Relaxed crystal structures

Li3Pd2Ga (I41/amd), relaxed in r2SCAN:
{"group": "I4_1/amd", "origin": 2, "cell": {"a": 3.976, "c": 20.968}, "sites": [["Li", "4a", 0, 0.75, 0.125], ["Li", "8e", 0, 0.25, 0.0406], ["Pd", "8e", 0, 0.25, 0.203], ["Ga", "4b", 0, 0.25, 0.375]]}

Y2Pd4Ga3 (Cmce), relaxed in r2SCAN:
{"group": "Cmce", "cell": {"a": 5.547, "b": 15.17, "c": 7.618}, "sites": [["Y", "8f", 0, 0.1095, 0.4162], ["Pd", "8e", 0.25, 0.4386, 0.25], ["Pd", "8f", 0, 0.1823, 0.0183], ["Ga", "4a", 0, 0, 0], ["Ga", "8e", 0.25, 0.2687, 0.25]]}

SrPd2Ga5 (Immm), relaxed in r2SCAN:
{"group": "Immm", "cell": {"a": 4.122, "b": 7.212, "c": 10.105}, "sites": [["Sr", "2a", 0, 0, 0], ["Pd", "4j", 0.5, 0, 0.2617], ["Ga", "2d", 0.5, 0, 0.5], ["Ga", "8l", 0, 0.1911, 0.354]]}

BaPd2Ga3 (P6/mmm), relaxed in r2SCAN:
{"group": "P6/mmm", "cell": {"a": 5.703, "c": 4.219}, "sites": [["Ba", "1a", 0, 0, 0], ["Pd", "2c", "1/3", "2/3", 0], ["Ga", "3g", 0.5, 0, 0.5]]}
